Relaxed structures: P-6m2 WN(0001) on C2/c GdNbO4(110)

13 cells of WN(0001) on 3 of GdNbO4(110), with [10-10] along [001]; the film is strained by +4.0% and −1.4% in the plane and −0.9% along its normal. The learned potential PET-MAD placed the film on the substrate, for up to three pairs of terminations. DFT then relaxed up to 6 Å on each side of the interface, with the rest of the substrate held and the rest of the film rigid, and the same atoms of each slab alone.

The strained slab of P-6m2 WN(0001) alone (52 N and 52 W atoms), relaxed in r2SCAN+rVV10:
104
Lattice="5.095 0 0 -1.9509 18.3415 0 0 0 23.04" pbc="T T F"
W 2.876 0.966 6.698
W 0.374 2.377 6.698
W 2.968 3.788 6.698
W 0.466 5.198 6.698
W 3.059 6.609 6.698
W 0.558 8.02 6.698
W 3.151 9.431 6.698
W 0.649 10.842 6.698
W 3.243 12.253 6.698
W 0.741 13.664 6.698
W 3.335 15.075 6.698
W 0.833 16.485 6.698
W -1.668 17.896 6.698
N 1.236 0.927 8.094
N 3.829 2.338 8.094
N 1.328 3.749 8.094
N 3.921 5.16 8.094
N 1.42 6.571 8.094
N 4.013 7.981 8.094
N 1.511 9.392 8.094
N -0.99 10.803 8.094
N 1.603 12.214 8.094
N -0.898 13.625 8.094
N 1.695 15.036 8.094
N -0.807 16.447 8.094
N 1.787 17.858 8.094
W 2.906 0.948 9.476
W 0.404 2.359 9.476
W 2.998 3.77 9.476
W 0.496 5.181 9.476
W 3.09 6.591 9.476
W 0.588 8.002 9.476
W 3.181 9.413 9.476
W 0.68 10.824 9.476
W 3.273 12.235 9.476
W 0.772 13.646 9.476
W 3.365 15.057 9.476
W 0.863 16.468 9.476
W -1.638 17.879 9.476
N 1.202 0.936 10.931
N 3.796 2.347 10.931
N 1.294 3.758 10.931
N 3.887 5.169 10.931
N 1.386 6.58 10.931
N 3.979 7.991 10.931
N 1.478 9.402 10.931
N -1.024 10.812 10.931
N 1.569 12.223 10.931
N -0.932 13.634 10.931
N 1.661 15.045 10.931
N -0.84 16.456 10.931
N 1.753 17.867 10.931
W 2.872 0.956 12.335
W 0.37 2.366 12.335
W 2.963 3.777 12.335
W 0.462 5.188 12.335
W 3.055 6.599 12.335
W 0.554 8.01 12.335
W 3.147 9.421 12.335
W 0.645 10.832 12.335
W 3.239 12.243 12.335
W 0.737 13.653 12.335
W 3.33 15.064 12.335
W 0.829 16.475 12.335
W -1.673 17.886 12.335
N 1.196 0.938 13.681
N 3.79 2.349 13.681
N 1.288 3.76 13.681
N 3.881 5.171 13.681
N 1.38 6.582 13.681
N 3.973 7.992 13.681
N 1.472 9.403 13.681
N -1.03 10.814 13.681
N 1.563 12.225 13.681
N -0.938 13.636 13.681
N 1.655 15.047 13.681
N -0.847 16.458 13.681
N 1.747 17.869 13.681
W 2.933 0.914 15.233
W 0.431 2.325 15.233
W 3.025 3.735 15.233
W 0.523 5.146 15.233
W 3.116 6.557 15.233
W 0.615 7.968 15.233
W 3.208 9.379 15.233
W 0.706 10.79 15.233
W 3.3 12.201 15.233
W 0.798 13.612 15.233
W 3.392 15.022 15.233
W 0.89 16.433 15.233
W -1.611 17.844 15.233
N 1.274 0.878 16.338
N 3.868 2.289 16.338
N 1.366 3.7 16.338
N 3.959 5.111 16.338
N 1.458 6.522 16.338
N 4.051 7.933 16.338
N 1.55 9.344 16.338
N -0.952 10.755 16.338
N 1.641 12.165 16.338
N -0.86 13.576 16.338
N 1.733 14.987 16.338
N -0.768 16.398 16.338
N 1.825 17.809 16.338

The strained slab of P-6m2 WN(0001) alone (52 N and 52 W atoms), relaxed in r2SCAN+rVV10:
104
Lattice="5.095 0 0 -1.9509 18.3415 0 0 0 23.04" pbc="T T F"
N 2.41 1.04 6.712
N -0.092 2.45 6.712
N 2.501 3.861 6.712
N 0 5.272 6.712
N 2.593 6.683 6.712
N 0.091 8.094 6.712
N 2.685 9.505 6.712
N 0.183 10.916 6.712
N 2.777 12.327 6.712
N 0.275 13.738 6.712
N 2.868 15.149 6.712
N 0.367 16.559 6.712
N 2.96 17.97 6.712
W 0.765 0.981 7.805
W 3.358 2.392 7.805
W 0.857 3.803 7.805
W 3.45 5.214 7.804
W 0.949 6.625 7.805
W 3.542 8.036 7.805
W 1.04 9.446 7.805
W 3.634 10.857 7.805
W 1.132 12.268 7.804
W -1.37 13.679 7.805
W 1.224 15.09 7.805
W -1.278 16.501 7.805
W 1.316 17.912 7.804
N 2.492 0.957 9.343
N -0.009 2.368 9.343
N 2.584 3.779 9.343
N 0.082 5.19 9.343
N 2.676 6.601 9.343
N 0.174 8.012 9.343
N 2.768 9.423 9.343
N 0.266 10.834 9.343
N 2.859 12.244 9.343
N 0.358 13.655 9.343
N 2.951 15.066 9.343
N 0.45 16.477 9.343
N 3.043 17.888 9.343
W 0.793 0.96 10.706
W 3.386 2.37 10.706
W 0.885 3.781 10.706
W 3.478 5.192 10.706
W 0.976 6.603 10.706
W 3.57 8.014 10.706
W 1.068 9.425 10.706
W 3.662 10.836 10.706
W 1.16 12.247 10.706
W -1.341 13.658 10.706
W 1.252 15.068 10.706
W -1.25 16.479 10.706
W 1.344 17.89 10.706
N 2.465 0.985 12.11
N -0.037 2.395 12.11
N 2.556 3.806 12.11
N 0.055 5.217 12.11
N 2.648 6.628 12.11
N 0.147 8.039 12.11
N 2.74 9.45 12.11
N 0.238 10.861 12.11
N 2.832 12.272 12.11
N 0.33 13.682 12.11
N 2.924 15.093 12.11
N 0.422 16.504 12.11
N 3.015 17.915 12.11
W 0.78 0.981 13.562
W 3.374 2.392 13.562
W 0.872 3.803 13.562
W 3.465 5.214 13.562
W 0.964 6.625 13.562
W 3.557 8.036 13.562
W 1.056 9.447 13.562
W 3.649 10.857 13.562
W 1.147 12.268 13.562
W -1.354 13.679 13.562
W 1.239 15.09 13.562
W -1.262 16.501 13.562
W 1.331 17.912 13.562
N 2.461 0.995 14.913
N -0.04 2.405 14.913
N 2.553 3.816 14.913
N 0.052 5.227 14.913
N 2.645 6.638 14.913
N 0.143 8.049 14.913
N 2.737 9.46 14.913
N 0.235 10.871 14.913
N 2.829 12.281 14.913
N 0.327 13.692 14.913
N 2.92 15.103 14.913
N 0.419 16.514 14.913
N 3.012 17.925 14.913
W 0.794 0.974 16.336
W 3.387 2.385 16.336
W 0.885 3.796 16.336
W 3.479 5.206 16.336
W 0.977 6.617 16.336
W 3.571 8.028 16.336
W 1.069 9.439 16.336
W 3.662 10.85 16.336
W 1.161 12.261 16.336
W -1.341 13.672 16.336
W 1.253 15.083 16.336
W -1.249 16.493 16.336
W 1.344 17.904 16.336
